Relaxed structures from a DFT study of Al on Rh's site at the 1/2⟨110⟩ edge dislocation in Rh (Fm-3m)

They can include metastable forms and reference structures, such as a clean host or a free molecule. Learned potentials proposed many of the starting structures, and made any amorphous part.

The defect in the dipole's cell (AlRh743), relaxed in PBEsol with the first 500 atoms held:
744
Lattice="41.6992 0 0 0.0692 26.1953 2.3156 0 0 9.2623" pbc="T T T"
Rh 16.78 1.034 0.742
Rh 36.153 1.019 0.745
Rh 14 1.176 0.719
Rh 38.925 1.153 0.724
Rh 0.006 1.285 0.7
Rh 11.214 1.309 0.691
Rh 2.791 1.379 0.671
Rh 5.601 1.407 0.656
Rh 8.422 1.389 0.664
Rh 30.493 7.317 0.715
Rh 33.156 7.396 0.716
Rh 35.806 7.503 0.72
Rh 38.43 7.634 0.739
Rh 25.084 0.738 0.801
Rh 27.861 0.737 0.801
Rh 22.314 0.795 0.788
Rh 30.628 0.792 0.788
Rh 19.55 0.901 0.766
Rh 33.389 0.894 0.767
Rh 14.578 7.658 0.751
Rh 12.017 7.824 0.811
Rh 41.007 7.792 0.788
Rh 1.848 7.905 0.868
Rh 4.384 7.889 0.949
Rh 9.481 7.899 0.9
Rh 6.939 7.875 0.963
Rh 7.033 3.547 1.344
Rh 12.718 3.399 1.441
Rh 1.308 3.503 1.411
Rh 9.903 3.521 1.391
Rh 4.162 3.551 1.354
Rh 23.738 2.932 1.529
Rh 26.478 2.904 1.532
Rh 29.216 2.93 1.529
Rh 20.998 3.008 1.517
Rh 31.953 3.004 1.519
Rh 18.252 3.119 1.499
Rh 34.696 3.109 1.502
Rh 37.447 3.234 1.481
Rh 15.493 3.253 1.474
Rh 40.213 3.371 1.452
Rh 31.776 9.541 1.483
Rh 34.407 9.638 1.492
Rh 37.022 9.764 1.509
Rh 13.395 9.936 1.548
Rh 39.62 9.91 1.537
Rh 34.248 16.243 1.51
Rh 36.844 16.389 1.54
Rh 0.509 10.043 1.577
Rh 3.093 10.103 1.615
Rh 5.663 10.103 1.632
Rh 8.229 10.099 1.623
Rh 10.809 10.058 1.59
Rh 39.457 16.518 1.558
Rh 0.388 16.619 1.567
Rh 10.941 16.633 1.568
Rh 3.026 16.684 1.574
Rh 5.665 16.708 1.577
Rh 8.304 16.691 1.575
Rh 5.607 5.671 1.94
Rh 2.731 5.662 2.002
Rh 8.459 5.662 1.965
Rh 11.401 5.601 2.108
Rh 16.992 5.339 2.244
Rh 35.967 5.327 2.25
Rh 14.24 5.472 2.208
Rh 38.702 5.452 2.223
Rh 41.498 5.583 2.156
Rh 7.062 25.436 2.25
Rh 22.426 5.138 2.272
Rh 25.132 5.09 2.277
Rh 27.836 5.09 2.277
Rh 30.541 5.136 2.273
Rh 19.714 5.225 2.262
Rh 33.25 5.219 2.264
Rh 33.052 11.78 2.257
Rh 35.662 11.901 2.276
Rh 38.263 12.043 2.299
Rh 12.157 12.201 2.336
Rh 40.862 12.181 2.328
Rh 35.438 18.519 2.309
Rh 38.056 18.652 2.33
Rh 1.667 18.846 2.336
Rh 40.704 18.763 2.335
Rh 4.334 18.893 2.336
Rh 7.002 18.897 2.336
Rh 9.669 18.858 2.336
Rh 34.92 25 2.33
Rh 37.693 25.135 2.309
Rh 15.367 25.154 2.306
Rh 12.598 25.284 2.283
Rh 40.458 25.262 2.287
Rh 1.52 25.368 2.266
Rh 4.286 25.429 2.251
Rh 9.834 25.385 2.261
Rh 1.765 12.274 2.36
Rh 4.365 12.309 2.383
Rh 6.959 12.308 2.386
Rh 9.555 12.281 2.368
Rh 29.353 24.784 2.384
Rh 32.139 24.871 2.355
Rh 15.391 1.105 3.046
Rh 37.538 1.086 3.05
Rh 12.607 1.247 3.021
Rh 40.314 1.221 3.028
Rh 1.398 1.339 3
Rh 4.191 1.401 2.976
Rh 7.014 1.404 2.972
Rh 9.82 1.358 2.991
Rh 29.16 7.291 3.031
Rh 31.826 7.352 3.031
Rh 34.484 7.447 3.033
Rh 15.878 7.583 3.05
Rh 37.122 7.566 3.042
Rh 34.305 14.039 3.05
Rh 26.473 0.73 3.118
Rh 20.932 0.843 3.093
Rh 23.698 0.76 3.112
Rh 29.246 0.758 3.112
Rh 32.009 0.839 3.093
Rh 18.166 0.966 3.069
Rh 34.77 0.955 3.071
Rh 13.291 7.742 3.093
Rh 39.725 7.71 3.074
Rh 0.58 7.864 3.14
Rh 36.904 14.182 3.078
Rh 39.507 14.319 3.099
Rh 0.423 14.427 3.116
Rh 10.9 14.44 3.12
Rh 3.044 14.491 3.131
Rh 5.663 14.512 3.139
Rh 8.281 14.496 3.134
Rh 36.52 20.767 3.131
Rh 39.245 20.887 3.111
Rh 0.26 20.987 3.099
Rh 11.084 21.003 3.098
Rh 2.967 21.057 3.092
Rh 5.671 21.086 3.089
Rh 8.376 21.067 3.091
Rh 3.115 7.908 3.229
Rh 10.748 7.88 3.169
Rh 33.753 20.635 3.176
Rh 5.66 7.875 3.282
Rh 8.213 7.888 3.255
Rh 2.727 3.541 3.696
Rh 5.598 3.55 3.658
Rh 8.47 3.543 3.677
Rh 11.318 3.47 3.736
Rh 25.108 2.911 3.847
Rh 27.847 2.91 3.847
Rh 22.369 2.965 3.84
Rh 30.584 2.962 3.841
Rh 19.627 3.06 3.824
Rh 33.324 3.054 3.827
Rh 16.875 3.184 3.803
Rh 36.07 3.17 3.808
Rh 14.108 3.325 3.774
Rh 38.828 3.302 3.783
Rh 41.604 3.441 3.75
Rh 33.093 9.586 3.803
Rh 35.717 9.698 3.815
Rh 38.323 9.835 3.837
Rh 35.545 16.317 3.842
Rh 1.567 23.199 3.843
Rh 9.782 23.215 3.841
Rh 4.304 23.256 3.836
Rh 7.043 23.263 3.835
Rh 12.102 10.006 3.884
Rh 40.914 9.983 3.872
Rh 1.802 10.084 3.913
Rh 4.38 10.106 3.942
Rh 6.945 10.101 3.946
Rh 9.517 10.087 3.924
Rh 38.149 16.457 3.866
Rh 40.77 16.573 3.879
Rh 1.706 16.656 3.886
Rh 4.346 16.701 3.892
Rh 6.985 16.704 3.892
Rh 9.623 16.667 3.887
Rh 32.239 22.713 3.938
Rh 35.018 22.852 3.903
Rh 37.778 22.985 3.877
Rh 12.524 23.124 3.856
Rh 40.526 23.104 3.858
Rh 9.921 5.642 4.338
Rh 4.181 5.672 4.271
Rh 7.027 5.668 4.258
Rh 1.252 5.631 4.398
Rh 15.623 5.404 4.545
Rh 12.839 5.542 4.488
Rh 40.089 5.519 4.515
Rh 23.779 5.109 4.591
Rh 26.484 5.084 4.593
Rh 29.188 5.107 4.591
Rh 21.071 5.178 4.583
Rh 31.895 5.173 4.585
Rh 18.355 5.279 4.57
Rh 34.607 5.27 4.573
Rh 37.33 5.388 4.554
Rh 34.359 11.836 4.581
Rh 36.964 11.971 4.602
Rh 39.562 12.115 4.629
Rh 34.145 18.441 4.602
Rh 36.742 18.589 4.638
Rh 39.378 18.711 4.65
Rh 16.755 25.083 4.633
Rh 36.308 25.068 4.635
Rh 13.981 25.221 4.61
Rh 39.076 25.2 4.614
Rh 0.14 25.319 4.592
Rh 11.216 25.34 4.587
Rh 2.901 25.405 4.573
Rh 5.673 25.44 4.565
Rh 8.449 25.417 4.569
Rh 0.464 12.235 4.659
Rh 10.856 12.248 4.668
Rh 3.066 12.298 4.689
Rh 5.662 12.311 4.703
Rh 8.256 12.3 4.695
Rh 0.334 18.808 4.651
Rh 11.001 18.823 4.651
Rh 3 18.874 4.652
Rh 5.669 18.9 4.652
Rh 8.336 18.883 4.652
Rh 30.748 24.82 4.686
Rh 33.53 24.933 4.658
Rh 0.006 1.285 5.331
Rh 11.214 1.309 5.322
Rh 2.791 1.379 5.302
Rh 5.601 1.407 5.287
Rh 8.422 1.389 5.295
Rh 30.493 7.317 5.347
Rh 33.156 7.396 5.347
Rh 25.084 0.738 5.432
Rh 27.861 0.737 5.432
Rh 22.314 0.795 5.419
Rh 30.628 0.792 5.419
Rh 19.55 0.901 5.397
Rh 33.389 0.894 5.398
Rh 16.78 1.034 5.373
Rh 36.153 1.019 5.376
Rh 14 1.176 5.35
Rh 38.925 1.153 5.355
Rh 35.806 7.503 5.351
Rh 38.43 7.634 5.37
Rh 14.578 7.658 5.382
Rh 12.017 7.824 5.443
Rh 41.007 7.792 5.419
Rh 35.604 14.11 5.38
Rh 38.204 14.253 5.405
Rh 40.813 14.378 5.423
Rh 1.733 14.465 5.44
Rh 9.59 14.474 5.443
Rh 37.885 20.829 5.435
Rh 40.603 20.94 5.42
Rh 1.614 21.026 5.41
Rh 9.729 21.04 5.409
Rh 12.44 20.958 5.419
Rh 4.32 21.077 5.406
Rh 7.023 21.083 5.405
Rh 1.848 7.905 5.5
Rh 9.481 7.899 5.531
Rh 4.354 14.506 5.452
Rh 6.972 14.509 5.454
Rh 35.145 20.702 5.464
Rh 4.384 7.889 5.58
Rh 6.939 7.875 5.594
Rh 1.308 3.503 6.042
Rh 7.033 3.547 5.975
Rh 9.903 3.521 6.022
Rh 4.162 3.551 5.985
Rh 20.998 3.008 6.148
Rh 18.252 3.119 6.13
Rh 34.696 3.109 6.133
Rh 37.447 3.234 6.112
Rh 15.493 3.252 6.105
Rh 12.718 3.399 6.072
Rh 40.213 3.371 6.083
Rh 31.776 9.541 6.114
Rh 34.407 9.638 6.123
Rh 37.022 9.764 6.14
Rh 34.248 16.243 6.141
Rh 5.673 23.266 6.15
Rh 23.738 2.932 6.16
Rh 26.478 2.904 6.163
Rh 29.216 2.93 6.161
Rh 31.953 3.004 6.15
Rh 13.395 9.936 6.179
Rh 39.62 9.91 6.169
Rh 0.509 10.043 6.208
Rh 3.093 10.103 6.246
Rh 10.809 10.058 6.221
Rh 36.844 16.389 6.171
Rh 39.457 16.518 6.189
Rh 0.388 16.619 6.198
Rh 10.941 16.633 6.199
Rh 3.026 16.684 6.205
Rh 5.665 16.708 6.208
Rh 8.304 16.691 6.206
Rh 33.633 22.782 6.235
Rh 36.4 22.92 6.205
Rh 39.153 23.047 6.183
Rh 13.897 23.066 6.181
Rh 0.198 23.155 6.166
Rh 2.935 23.233 6.154
Rh 8.413 23.245 6.153
Rh 11.152 23.174 6.163
Rh 5.663 10.103 6.263
Rh 8.229 10.099 6.254
Rh 2.731 5.662 6.633
Rh 5.607 5.671 6.571
Rh 8.459 5.662 6.597
Rh 11.401 5.601 6.739
Rh 14.24 5.472 6.839
Rh 41.498 5.583 6.787
Rh 22.426 5.138 6.903
Rh 25.132 5.09 6.908
Rh 27.836 5.09 6.908
Rh 30.541 5.136 6.904
Rh 19.714 5.225 6.893
Rh 33.25 5.219 6.895
Rh 16.992 5.339 6.875
Rh 35.967 5.327 6.881
Rh 38.702 5.452 6.854
Rh 33.052 11.78 6.888
Rh 35.662 11.901 6.907
Rh 38.263 12.043 6.93
Rh 35.438 18.519 6.94
Rh 37.693 25.135 6.94
Rh 15.367 25.154 6.937
Rh 12.598 25.284 6.914
Rh 40.458 25.262 6.919
Rh 1.52 25.368 6.897
Rh 4.286 25.429 6.883
Rh 7.062 25.436 6.881
Rh 9.834 25.385 6.892
Rh 12.157 12.201 6.967
Rh 40.862 12.181 6.959
Rh 1.765 12.274 6.991
Rh 4.365 12.309 7.014
Rh 6.959 12.308 7.017
Rh 9.555 12.281 6.999
Rh 38.056 18.652 6.961
Rh 1.667 18.846 6.967
Rh 40.704 18.763 6.967
Rh 4.334 18.893 6.967
Rh 7.002 18.897 6.967
Rh 9.669 18.858 6.967
Rh 29.353 24.784 7.015
Rh 32.139 24.871 6.986
Rh 34.92 25 6.961
Rh 1.398 1.339 7.631
Rh 4.191 1.401 7.607
Rh 7.014 1.404 7.603
Rh 9.82 1.358 7.622
Rh 26.473 0.73 7.749
Rh 20.932 0.843 7.724
Rh 23.698 0.76 7.743
Rh 29.246 0.758 7.742
Rh 32.009 0.839 7.724
Rh 18.166 0.966 7.7
Rh 34.77 0.955 7.702
Rh 15.391 1.105 7.677
Rh 37.538 1.086 7.681
Rh 12.607 1.247 7.652
Rh 40.314 1.221 7.659
Rh 29.16 7.291 7.662
Rh 31.826 7.352 7.662
Rh 34.484 7.447 7.663
Rh 15.878 7.583 7.681
Rh 37.122 7.566 7.673
Rh 13.291 7.742 7.723
Rh 39.725 7.71 7.705
Rh 34.305 14.039 7.682
Rh 36.904 14.182 7.709
Rh 39.507 14.319 7.73
Rh 0.423 14.427 7.747
Rh 39.245 20.887 7.742
Rh 0.26 20.987 7.73
Rh 11.084 21.003 7.729
Rh 2.967 21.057 7.723
Rh 5.671 21.086 7.721
Rh 8.376 21.067 7.722
Rh 0.58 7.864 7.771
Rh 10.748 7.88 7.8
Rh 10.9 14.44 7.751
Rh 3.044 14.491 7.762
Rh 5.663 14.512 7.77
Rh 8.281 14.496 7.765
Rh 33.753 20.635 7.808
Rh 36.52 20.767 7.763
Rh 3.115 7.909 7.86
Rh 5.66 7.875 7.913
Rh 8.213 7.888 7.885
Rh 2.727 3.541 8.327
Rh 5.598 3.55 8.288
Rh 8.47 3.543 8.308
Rh 16.874 3.183 8.434
Rh 36.07 3.17 8.439
Rh 14.108 3.325 8.405
Rh 38.828 3.302 8.414
Rh 41.604 3.441 8.381
Rh 11.318 3.469 8.366
Rh 33.093 9.586 8.434
Rh 35.717 9.698 8.446
Rh 25.108 2.911 8.478
Rh 27.847 2.91 8.478
Rh 22.369 2.965 8.471
Rh 30.584 2.962 8.472
Rh 19.627 3.06 8.455
Rh 33.324 3.054 8.457
Rh 38.323 9.835 8.468
Rh 12.102 10.006 8.515
Rh 40.914 9.983 8.503
Rh 1.802 10.084 8.544
Rh 35.545 16.317 8.473
Rh 38.149 16.457 8.497
Rh 40.77 16.573 8.51
Rh 1.706 16.656 8.517
Rh 4.346 16.701 8.523
Rh 6.985 16.704 8.523
Rh 9.623 16.667 8.518
Rh 35.018 22.852 8.534
Rh 37.778 22.985 8.508
Rh 12.524 23.124 8.487
Rh 40.526 23.104 8.489
Rh 1.567 23.199 8.474
Rh 9.782 23.215 8.472
Rh 4.304 23.256 8.467
Rh 7.043 23.263 8.466
Rh 4.38 10.106 8.573
Rh 6.945 10.101 8.577
Rh 9.517 10.087 8.555
Rh 32.239 22.713 8.569
Rh 4.181 5.672 8.902
Rh 7.027 5.668 8.889
Rh 1.251 5.631 9.029
Rh 9.921 5.642 8.969
Rh 12.839 5.542 9.119
Rh 40.089 5.519 9.145
Rh 23.779 5.109 9.221
Rh 26.484 5.084 9.224
Rh 29.188 5.107 9.222
Rh 21.071 5.178 9.214
Rh 31.895 5.173 9.216
Rh 18.355 5.279 9.201
Rh 34.607 5.27 9.204
Rh 15.623 5.404 9.176
Rh 37.33 5.388 9.185
Rh 34.359 11.836 9.212
Rh 36.964 11.971 9.233
Rh 34.145 18.441 9.233
Rh 13.981 25.221 9.241
Rh 39.076 25.2 9.245
Rh 0.14 25.319 9.223
Rh 11.216 25.34 9.218
Rh 2.901 25.405 9.204
Rh 5.673 25.44 9.196
Rh 8.449 25.417 9.2
Rh 39.562 12.115 9.259
Rh 0.464 12.235 9.29
Rh 10.856 12.248 9.299
Rh 3.066 12.298 9.32
Rh 5.662 12.311 9.334
Rh 8.256 12.3 9.326
Rh 36.742 18.589 9.269
Rh 39.378 18.711 9.28
Rh 0.334 18.808 9.282
Rh 11.001 18.823 9.282
Rh 3 18.874 9.282
Rh 5.669 18.9 9.283
Rh 8.336 18.883 9.282
Rh 30.748 24.82 9.317
Rh 33.53 24.933 9.288
Rh 16.755 25.083 9.264
Rh 36.308 25.068 9.266
Rh 35.604 14.11 10.011
Rh 38.204 14.253 10.035
Rh 1.614 21.026 10.041
Rh 9.729 21.04 10.04
Rh 12.44 20.958 10.05
Rh 4.32 21.078 10.036
Rh 7.023 21.083 10.036
Rh 40.813 14.378 10.054
Rh 1.733 14.465 10.071
Rh 4.354 14.506 10.083
Rh 6.972 14.509 10.085
Rh 9.59 14.474 10.074
Rh 35.145 20.702 10.095
Rh 37.885 20.829 10.066
Rh 40.603 20.94 10.051
Rh 36.4 22.92 10.836
Rh 39.153 23.047 10.813
Rh 13.897 23.066 10.812
Rh 0.198 23.155 10.796
Rh 2.935 23.233 10.785
Rh 8.413 23.245 10.784
Rh 11.152 23.174 10.794
Rh 5.673 23.266 10.781
Rh 33.633 22.782 10.866
Rh 22.492 7.319 0.714
Rh 25.158 7.275 0.714
Rh 27.826 7.275 0.715
Rh 19.831 7.401 0.717
Rh 17.188 7.516 0.725
Rh 29.077 16.067 1.433
Rh 21.223 9.543 1.484
Rh 23.86 9.481 1.476
Rh 26.498 9.463 1.473
Rh 29.138 9.482 1.477
Rh 18.597 9.649 1.495
Rh 15.987 9.782 1.516
Rh 21.364 16.121 1.464
Rh 31.66 16.115 1.468
Rh 18.78 16.252 1.508
Rh 16.18 16.405 1.54
Rh 13.569 16.535 1.557
Rh 25.233 18.298 2.087
Rh 27.788 18.287 2.093
Rh 22.576 11.692 2.248
Rh 25.192 11.666 2.228
Rh 27.811 11.663 2.228
Rh 30.432 11.699 2.24
Rh 22.691 18.271 2.157
Rh 30.328 18.262 2.17
Rh 20.155 18.365 2.241
Rh 19.96 11.789 2.257
Rh 17.351 11.915 2.277
Rh 14.754 12.064 2.304
Rh 32.866 18.359 2.255
Rh 17.592 18.529 2.303
Rh 14.975 18.67 2.328
Rh 12.33 18.78 2.334
Rh 18.147 25.011 2.329
Rh 23.722 24.788 2.384
Rh 26.542 24.765 2.397
Rh 20.932 24.874 2.356
Rh 23.824 7.292 3.03
Rh 26.492 7.27 3.03
Rh 21.16 7.356 3.031
Rh 18.507 7.456 3.035
Rh 21.312 13.933 3.02
Rh 23.91 13.876 2.99
Rh 26.504 13.862 2.975
Rh 29.101 13.869 2.988
Rh 31.704 13.924 3.018
Rh 18.713 14.048 3.048
Rh 16.117 14.198 3.078
Rh 13.514 14.337 3.101
Rh 16.528 20.782 3.133
Rh 13.799 20.906 3.111
Rh 19.302 20.643 3.187
Rh 22.208 20.534 3.328
Rh 30.873 20.531 3.305
Rh 25.116 20.505 3.419
Rh 27.955 20.497 3.416
Rh 25.232 16.072 3.733
Rh 27.794 16.066 3.734
Rh 22.541 9.513 3.793
Rh 25.18 9.467 3.789
Rh 27.818 9.467 3.79
Rh 30.457 9.507 3.795
Rh 19.908 9.593 3.804
Rh 17.29 9.712 3.82
Rh 14.69 9.858 3.846
Rh 22.652 16.09 3.759
Rh 30.369 16.08 3.763
Rh 20.061 16.178 3.802
Rh 32.955 16.172 3.805
Rh 17.476 16.329 3.841
Rh 14.876 16.473 3.865
Rh 12.256 16.589 3.878
Rh 20.827 22.715 3.942
Rh 18.04 22.863 3.905
Rh 15.275 23.003 3.876
Rh 23.669 22.631 4
Rh 26.541 22.622 4.025
Rh 29.409 22.625 3.993
Rh 23.959 18.279 4.432
Rh 26.512 18.297 4.397
Rh 29.061 18.265 4.443
Rh 26.503 11.659 4.541
Rh 29.122 11.675 4.549
Rh 21.423 18.296 4.516
Rh 31.596 18.294 4.531
Rh 21.265 11.74 4.569
Rh 23.886 11.678 4.554
Rh 31.743 11.733 4.564
Rh 18.652 11.847 4.581
Rh 16.051 11.988 4.606
Rh 13.455 12.137 4.635
Rh 18.88 18.446 4.597
Rh 16.288 18.604 4.635
Rh 13.655 18.729 4.648
Rh 22.326 24.822 4.688
Rh 25.128 24.769 4.709
Rh 27.952 24.767 4.708
Rh 19.54 24.939 4.657
Rh 22.492 7.32 5.345
Rh 25.158 7.275 5.346
Rh 27.825 7.277 5.346
Rh 19.831 7.402 5.348
Rh 22.612 13.899 5.318
Rh 25.21 13.864 5.297
Rh 27.801 13.862 5.296
Rh 30.402 13.889 5.317
Rh 33.005 13.975 5.35
Rh 17.19 7.518 5.356
Rh 20.011 13.982 5.352
Rh 17.416 14.123 5.381
Rh 14.817 14.271 5.406
Rh 12.208 14.394 5.426
Rh 15.161 20.847 5.436
Rh 32.338 20.574 5.54
Rh 17.907 20.713 5.47
Rh 20.738 20.577 5.56
Rh 23.683 20.517 5.704
Rh 26.533 20.499 5.743
Rh 29.398 20.505 5.694
Rh 26.503 16.068 6.045
Rh 21.224 9.543 6.115
Rh 23.859 9.481 6.107
Rh 26.497 9.466 6.106
Rh 29.138 9.482 6.108
Rh 18.599 9.653 6.128
Rh 15.988 9.782 6.147
Rh 21.37 16.124 6.105
Rh 23.937 16.075 6.06
Rh 29.078 16.066 6.059
Rh 31.661 16.115 6.099
Rh 18.781 16.247 6.136
Rh 16.181 16.404 6.167
Rh 13.57 16.535 6.188
Rh 19.43 22.786 6.237
Rh 16.656 22.935 6.205
Rh 25.106 22.628 6.334
Rh 27.975 22.619 6.332
Rh 22.239 22.659 6.284
Rh 30.833 22.655 6.278
Rh 25.229 18.29 6.724
Rh 27.788 18.281 6.728
Rh 22.689 18.28 6.788
Rh 30.327 18.262 6.8
Rh 22.575 11.704 6.874
Rh 25.198 11.655 6.858
Rh 27.813 11.663 6.859
Rh 30.433 11.698 6.871
Rh 19.955 11.78 6.887
Rh 17.35 11.916 6.909
Rh 14.753 12.064 6.935
Rh 20.157 18.358 6.881
Rh 32.866 18.36 6.886
Rh 17.591 18.527 6.937
Rh 14.976 18.67 6.958
Rh 12.331 18.78 6.966
Rh 23.723 24.788 7.017
Rh 26.54 24.764 7.027
Rh 20.932 24.875 6.987
Rh 18.147 25.011 6.96
Rh 23.907 13.88 7.621
Rh 26.503 13.862 7.607
Rh 29.101 13.868 7.619
Rh 31.703 13.925 7.649
Rh 23.824 7.292 7.661
Rh 26.492 7.269 7.661
Rh 21.161 7.356 7.662
Rh 18.507 7.455 7.666
Rh 21.315 13.933 7.65
Rh 18.716 14.051 7.68
Rh 16.118 14.197 7.709
Rh 13.515 14.338 7.732
Rh 13.799 20.905 7.742
Rh 19.308 20.64 7.818
Rh 16.529 20.782 7.765
Rh 30.873 20.53 7.935
Rh 22.221 20.533 7.964
Rh 27.956 20.498 8.046
Rh 25.115 20.504 8.05
Rh 22.541 9.512 8.426
Rh 25.179 9.466 8.422
Rh 27.818 9.467 8.422
Rh 30.457 9.507 8.426
Rh 19.909 9.59 8.437
Al 22.653 16.086 8.389
Rh 25.204 16.07 8.364
Rh 27.793 16.065 8.366
Rh 30.359 16.08 8.393
Rh 20.092 16.178 8.433
Rh 32.951 16.171 8.436
Rh 17.289 9.712 8.451
Rh 14.689 9.858 8.477
Rh 17.479 16.329 8.471
Rh 14.886 16.472 8.495
Rh 12.26 16.589 8.51
Rh 18.04 22.862 8.535
Rh 15.275 23.003 8.507
Rh 23.67 22.632 8.631
Rh 29.409 22.625 8.624
Rh 20.828 22.715 8.571
Rh 26.54 22.622 8.656
Rh 26.511 18.296 9.028
Rh 21.434 18.3 9.147
Rh 23.957 18.275 9.065
Rh 29.061 18.267 9.074
Rh 21.268 11.739 9.195
Rh 23.883 11.678 9.18
Rh 26.501 11.661 9.172
Rh 29.121 11.676 9.18
Rh 31.743 11.733 9.195
Rh 18.655 11.848 9.213
Rh 16.052 11.988 9.237
Rh 31.595 18.293 9.162
Rh 18.881 18.443 9.227
Rh 13.456 12.137 9.266
Rh 16.288 18.605 9.267
Rh 13.657 18.728 9.279
Rh 22.326 24.823 9.319
Rh 25.129 24.77 9.341
Rh 27.952 24.768 9.339
Rh 19.54 24.939 9.289
Rh 25.204 13.868 9.924
Rh 27.8 13.865 9.924
Rh 30.401 13.889 9.949
Rh 22.611 13.89 9.952
Rh 20.015 13.985 9.978
Rh 33.005 13.975 9.981
Rh 17.416 14.125 10.009
Rh 14.817 14.271 10.037
Rh 12.208 14.394 10.057
Rh 17.909 20.714 10.101
Rh 15.161 20.847 10.067
Rh 20.727 20.588 10.192
Rh 32.336 20.573 10.172
Rh 23.676 20.515 10.341
Rh 29.398 20.505 10.325
Rh 26.533 20.502 10.371
Rh 23.931 16.075 10.679
Rh 26.501 16.073 10.678
Rh 16.656 22.935 10.836
Rh 22.24 22.66 10.917
Rh 30.833 22.655 10.909
Rh 19.434 22.786 10.868
Rh 25.107 22.627 10.967
Rh 27.975 22.62 10.963
